Relaxed point defects in Zr9N6Bi2 (P-62m)

Each is one defect in a periodic cell, named by the atoms that it adds and removes. Nearby atoms may have rearranged, and its site needn't be the most stable one. Unless it was free, the lattice is the bulk crystal's, which may come from another functional.

One interstitial He atom (Bi6HeN18Zr27, net moment 4.2 μB), relaxed in r2SCAN with the lattice free:
52
Lattice="0 -9.6973 0.0002 8.3982 -4.8486 0.0006 0.0008 0.0001 10.2481" pbc="T T T"
Zr 8.377 -14.507 0.02
Zr 5.577 -12.888 0.02
Zr 2.781 -11.274 0.019
Zr 8.375 -11.272 0.02
Zr 5.578 -9.658 0.02
Zr 2.781 -8.043 0.019
Zr 8.375 -8.045 0.02
Zr 5.577 -6.429 0.02
Zr 2.778 -4.81 0.02
N 7.439 -12.883 1.403
N 4.642 -11.279 1.408
N 1.854 -9.658 1.402
N 7.449 -9.658 1.408
N 4.642 -8.037 1.408
N 1.843 -6.429 1.404
N 7.439 -6.434 1.403
N 4.648 -4.81 1.404
N 1.843 -3.19 1.404
Zr 6.522 -11.294 2.689
Zr 3.688 -9.658 2.689
Zr 0.925 -8.019 2.666
Zr 6.522 -8.022 2.689
Zr 3.721 -6.443 2.684
Zr 0.892 -4.81 2.684
Zr 6.483 -4.81 2.667
Zr 3.721 -3.177 2.684
Zr 0.925 -1.6 2.666
He 8.377 -14.507 5.142
Bi 5.577 -12.893 5.144
Bi 2.776 -11.277 5.144
Bi 8.382 -11.275 5.144
Bi 2.776 -8.039 5.144
Bi 8.381 -8.041 5.144
Bi 5.577 -6.422 5.144
Zr 6.523 -11.294 7.599
Zr 3.69 -9.658 7.599
Zr 0.926 -8.019 7.621
Zr 6.523 -8.023 7.599
Zr 3.722 -6.443 7.604
Zr 0.894 -4.81 7.604
Zr 6.485 -4.81 7.621
Zr 3.722 -3.177 7.604
Zr 0.926 -1.6 7.621
N 7.441 -12.883 8.885
N 4.643 -11.279 8.879
N 1.855 -9.658 8.884
N 7.451 -9.658 8.88
N 4.643 -8.037 8.879
N 1.844 -6.429 8.883
N 7.44 -6.434 8.884
N 4.649 -4.81 8.883
N 1.844 -3.19 8.883
